Relaxed point defects in MgCa6Cu22 (I4mm)

Each is one defect in a periodic cell, named by the atoms that it adds and removes. Nearby atoms may have rearranged, and its site needn't be the most stable one. Unless it was free, the lattice is the bulk crystal's, which may come from another functional.

One interstitial H atom (Ca6Cu22HMg), relaxed in r2SCAN with the lattice free:
30
Lattice="-8.6119 0 0 -8.6119 -8.6119 0 21.5297 21.5297 6.2228" pbc="T T T"
Cu -8.616 -4.314 0.036
Cu -4.31 -0.008 0.036
Ca -15.451 -6.843 0.06
Ca -10.393 -6.843 0.06
Ca -12.922 -4.314 0.086
Ca -10.393 -1.785 0.06
Ca -6.839 -1.785 0.06
Cu -4.31 -1.991 1.725
Cu -4.31 1.975 1.725
Cu -1.987 4.298 1.725
Cu 1.979 4.298 1.725
Cu -5.639 -0.008 2.215
Cu -2.981 -0.008 2.215
Cu -0.004 2.969 2.215
Cu -0.004 5.626 2.215
Mg -0.004 8.604 2.913
Cu -2.13 6.478 3.148
Cu 2.121 6.478 3.148
Cu 2.121 10.729 3.148
Cu 6.482 10.729 3.148
Ca -4.31 4.298 3.596
Cu 4.302 7.345 4.074
Cu 4.302 9.863 4.074
Cu 7.349 12.91 4.074
Cu 9.867 12.91 4.074
Cu 2.246 8.604 4.574
Cu 6.358 8.604 4.574
Cu 8.608 10.853 4.574
Cu 8.608 14.966 4.574
H 4.302 12.91 5.938
